Relaxed surfaces of NTiTa (Pmn21)

Miller indices refer to the conventional cell with roughly a = 3.1 Å, b = 5.0 Å, c = 5.0 Å. A slab's termination, or an adsorbate's site, needn't be the most stable one. Unless it was free, the lattice is the bulk crystal's, which may come from another functional.

A (021) slab (20 N, 20 Ta and 20 Ti atoms), relaxed in r2SCAN with the first 18 atoms held:
60
Lattice="5.9398 0 0 0 10.9894 0 0 0 26.582" pbc="T T F"
Ti 1.485 0.552 11.148
Ti 4.455 0.552 11.148
Ta 0 5.996 11.182
Ta 2.97 5.996 11.182
N 1.485 2.463 12.123
N 4.455 2.463 12.123
Ta 1.485 4.374 13.202
Ta 4.455 4.374 13.202
Ti 0 9.925 13.178
Ti 2.97 9.925 13.178
N 0 5.908 13.376
N 2.97 5.908 13.376
Ta 0 1.803 13.518
Ta 2.97 1.803 13.518
Ti 1.485 7.348 13.484
Ti 4.455 7.348 13.484
N 1.485 9.259 14.459
N 4.455 9.259 14.459
N 1.485 10.925 7.736
Ta 1.485 1.809 8.509
N 0.002 3.309 8.553
N 2.968 3.309 8.553
Ti 2.993 7.337 8.613
Ti 5.916 7.337 8.613
Ta 4.455 1.827 8.736
Ti 4.455 4.706 8.838
Ta 2.986 10.227 8.801
Ta 5.923 10.227 8.801
Ti 1.485 4.681 8.86
N 1.485 6.626 9.745
N 4.455 6.636 9.765
Ta 1.485 8.583 10.835
Ti 2.978 3.144 10.858
Ti 5.931 3.144 10.858
Ta 4.455 8.575 10.891
N 0.001 10.12 10.994
N 2.969 10.12 10.994
Ta 1.485 0.17 15.508
Ti 2.975 5.729 15.497
Ti 5.934 5.729 15.497
Ta 4.455 0.159 15.619
N 2.977 1.723 15.692
N 5.933 1.723 15.692
Ti 1.485 3.182 15.783
Ti 4.455 3.19 15.796
Ta 0.002 8.554 15.847
Ta 2.968 8.554 15.847
N 1.485 5.089 16.78
N 4.455 5.082 16.799
Ti 0.098 1.634 17.764
Ti 2.872 1.634 17.764
Ta 1.485 6.942 17.843
Ta 4.455 6.941 17.84
N 4.455 0.633 17.984
Ti 1.485 9.839 18.01
Ta 0.014 4.392 18.099
Ta 2.955 4.392 18.099
Ti 4.455 9.749 18.12
N 0.023 8.423 18.196
N 2.947 8.423 18.196

A (031) slab (14 N, 14 Ta and 14 Ti atoms), relaxed in r2SCAN with the first 16 atoms held:
42
Lattice="2.9699 0 0 0 15.3609 0 0 0 26.5115" pbc="T T F"
Ta 0 9.156 11.566
Ta 1.485 11.745 11.645
N 1.485 5.521 11.959
N 0 13.235 12.049
Ti 1.485 14.642 12.376
Ti 0 1.874 12.464
Ta 0 4.656 13.238
Ta 1.485 7.246 13.316
N 1.485 1.021 13.63
N 0 8.735 13.721
Ti 1.485 10.142 14.047
Ti 0 12.735 14.136
Ta 0 0.157 14.909
Ta 1.485 2.746 14.988
N 1.485 11.883 15.302
N 0 4.236 15.392
Ti 0 0.199 7.693
Ta 0 2.892 8.274
Ta 1.485 5.408 8.407
N 0 6.882 8.551
N 1.485 14.547 8.573
Ti 1.485 8.22 9.058
Ti 0 10.841 9.21
Ta 0 13.653 9.852
Ta 1.485 0.92 10.044
N 1.485 9.993 10.253
N 0 2.429 10.369
Ti 1.485 3.812 10.736
Ti 0 6.385 10.801
Ti 1.485 5.724 15.672
Ti 0 8.258 15.786
Ta 0 10.955 16.548
Ta 1.485 13.53 16.695
N 1.485 7.433 16.965
N 0 14.983 17.138
Ti 1.485 0.908 17.286
N 1.485 2.779 17.422
Ti 0 3.964 17.407
Ta 0 6.565 18.157
Ta 1.485 9.098 18.296
N 0 10.519 18.834
Ti 1.485 11.871 18.918

A (011) slab (8 N, 8 Ta and 8 Ti atoms), relaxed in r2SCAN with the first 10 atoms held:
24
Lattice="2.9699 0 0 0 7.187 0 0 0 28.5802" pbc="T T F"
Ti 1.485 3.224 12.15
N 0 1.827 12.516
N 1.485 5.349 12.451
Ta 1.485 0.32 12.85
Ta 0 5.179 13.985
Ti 0 2.356 14.595
Ti 1.485 0.019 15.722
N 1.485 2.143 16.023
N 0 5.809 16.088
Ta 1.485 4.302 16.423
Ti 0 1.613 7.618
Ti 1.485 6.424 8.65
N 0 5.047 8.831
N 1.485 1.341 8.893
Ta 1.485 3.587 9.182
Ta 0 1.23 10.426
Ti 0 5.583 11.032
Ta 0 1.974 17.562
Ti 0 6.33 18.15
Ti 1.485 3.988 19.405
N 1.485 6.181 19.551
N 0 2.592 19.765
Ta 1.485 1.102 19.932
Ta 0 5.979 20.976

A (021) slab (10 N, 10 Ta and 10 Ti atoms), relaxed in r2SCAN with the first 12 atoms held:
30
Lattice="2.9699 0 0 0 10.9894 0 0 0 25.5272" pbc="T T F"
N 1.485 6.655 11.068
Ti 0 3.128 12.123
Ta 1.485 8.567 12.148
N 0 10.101 12.321
Ti 1.485 0.552 12.429
Ta 0 5.996 12.464
N 1.485 2.463 13.404
Ta 1.485 4.374 14.484
Ti 0 9.925 14.459
N 0 5.908 14.657
Ta 0 1.803 14.8
Ti 1.485 7.348 14.766
N 0 7.471 7.488
Ti 0 0.596 7.554
Ta 1.485 5.978 7.573
Ta 0 3.457 7.842
Ti 1.485 8.869 7.794
N 1.485 10.822 8.679
Ta 1.485 1.776 9.826
Ti 0 7.333 9.79
N 0 3.322 9.976
Ti 1.485 4.762 10.116
Ta 0 10.185 10.119
N 1.485 9.251 15.728
Ti 0 5.908 16.724
Ta 1.485 0.097 16.785
N 1.485 4.743 16.896
Ti 1.485 2.883 17.035
Ta 0 8.582 17.053
N 0 1.548 17.171

A (131) slab (16 N, 16 Ta and 16 Ti atoms), relaxed in r2SCAN with the first 18 atoms held:
48
Lattice="5.6443 0 0 0.9563 9.2747 0 0 0 26.567" pbc="T T F"
N 5.013 7.441 11.458
Ta 4.343 0.255 11.834
Ti 1.947 4.863 11.82
N 3.753 3.891 12.107
Ta 5.602 2.881 12.494
Ti 3.207 7.495 12.471
N 2.494 0.229 12.915
Ta 2.78 2.318 13.29
Ti 6.029 6.926 13.277
N 2.191 5.954 13.564
Ti 0.688 0.284 13.927
Ta 4.04 4.944 13.95
N 0.931 2.292 14.371
Ta 1.217 4.381 14.747
Ti 4.466 8.989 14.733
N 6.272 8.017 15.021
Ti 4.769 2.347 15.384
Ta 2.477 7.007 15.407
Ti 2.095 7.759 7.567
N 3.682 6.711 7.75
Ti 2.252 1.4 8.263
Ta 5.544 6.101 8.257
N 2.382 3.278 8.589
Ta 2.723 5.264 8.907
Ti 5.113 0.649 8.983
N 2.234 9.017 9.132
Ti 0.677 3.365 9.588
Ta 4.072 8.01 9.582
N 0.915 5.364 9.984
Ti 3.457 2.778 10.396
Ta 1.245 7.452 10.398
N 5.29 1.843 10.601
Ta 1.513 0.794 11.036
Ti 4.755 5.442 11.003
N 5.002 4.368 15.844
Ti 1.959 1.789 16.136
Ta 5.298 6.439 16.268
N 3.78 0.789 16.467
Ti 3.195 4.381 16.88
Ta 0.945 9.095 16.86
N 3.441 6.405 17.35
Ti 0.415 3.768 17.537
Ta 3.775 8.526 17.58
N 2.168 2.902 18.056
Ta 3.98 1.926 18.196
Ti 1.696 6.682 18.184
N 2.06 8.516 18.726
Ta 1.195 1.235 18.92

A (031) slab (14 N, 14 Ta and 14 Ti atoms), relaxed in r2SCAN with the first 17 atoms held:
42
Lattice="2.9699 0 0 0 15.3609 0 0 0 27.0174" pbc="T T F"
Ti 1.485 14.642 11.21
Ti 0 1.874 11.299
Ta 0 4.656 12.072
Ta 1.485 7.246 12.151
N 1.485 1.021 12.464
N 0 8.735 12.555
Ti 1.485 10.142 12.881
Ti 0 12.735 12.97
Ta 0 0.157 13.744
Ta 1.485 2.746 13.822
N 1.485 11.883 14.136
N 0 4.236 14.227
Ti 1.485 5.643 14.553
Ti 0 8.236 14.642
Ta 0 11.019 15.415
Ta 1.485 13.608 15.494
N 1.485 7.383 15.807
N 1.485 14.638 7.692
Ti 0 10.926 8.187
Ta 0 13.744 8.619
Ta 1.485 0.926 8.894
N 0 2.406 9.052
N 1.485 9.985 9.093
Ti 1.485 3.73 9.569
Ti 0 6.333 9.712
Ta 0 9.135 10.382
Ta 1.485 11.777 10.499
N 1.485 5.493 10.763
N 0 13.277 10.827
N 0 15.09 15.88
Ti 1.485 1.146 16.209
Ti 0 3.718 16.296
Ta 0 6.467 17.055
Ta 1.485 9.121 17.231
N 1.485 2.873 17.473
N 0 10.628 17.623
Ti 1.485 11.998 17.776
Ti 0 14.679 17.919
Ta 0 1.985 18.66
Ta 1.485 4.554 18.789
N 0 5.976 19.339
Ti 1.485 7.328 19.392

A (032) slab (16 N, 16 Ta and 16 Ti atoms), relaxed in r2SCAN with the first 17 atoms held:
48
Lattice="2.9699 0 0 0 17.9388 0 0 0 26.3148" pbc="T T F"
Ta 1.485 9.54 11.06
Ti 0 4.144 11.744
Ta 0 7.032 11.708
N 1.485 14.547 11.67
Ti 1.485 1.63 12.383
N 0 0.188 12.463
Ta 1.485 16.583 12.491
N 1.485 3.652 13.101
Ta 0 14.075 13.14
Ti 0 11.187 13.175
Ti 1.485 8.673 13.815
Ta 1.485 5.687 13.923
N 0 7.231 13.895
N 1.485 10.695 14.533
Ti 0 0.292 14.606
Ta 0 3.179 14.571
Ti 1.485 15.716 15.246
Ti 0 0.915 7.608
N 0 14.863 8.03
Ti 1.485 16.286 8.145
Ta 1.485 13.396 8.302
N 1.485 0.382 8.798
Ta 0 10.939 8.883
Ti 0 8.083 8.967
Ta 1.485 2.553 9.527
N 0 4.061 9.473
Ti 1.485 5.453 9.579
N 1.485 7.484 10.194
Ti 0 15.031 10.326
Ta 0 17.936 10.284
N 0 11.093 11.018
Ti 1.485 12.535 10.976
N 0 14.266 15.333
Ta 1.485 12.687 15.425
Ti 0 7.249 16.018
Ta 0 10.134 16.013
N 1.485 17.765 15.958
Ta 1.485 1.829 16.738
Ti 1.485 4.727 16.759
N 0 3.304 16.86
Ta 0 17.273 17.348
N 1.485 6.779 17.363
Ti 0 14.528 17.37
N 1.485 13.358 17.671
Ti 1.485 11.528 18.095
Ta 1.485 8.71 18.188
N 0 10.211 18.388
Ta 0 6.267 18.72
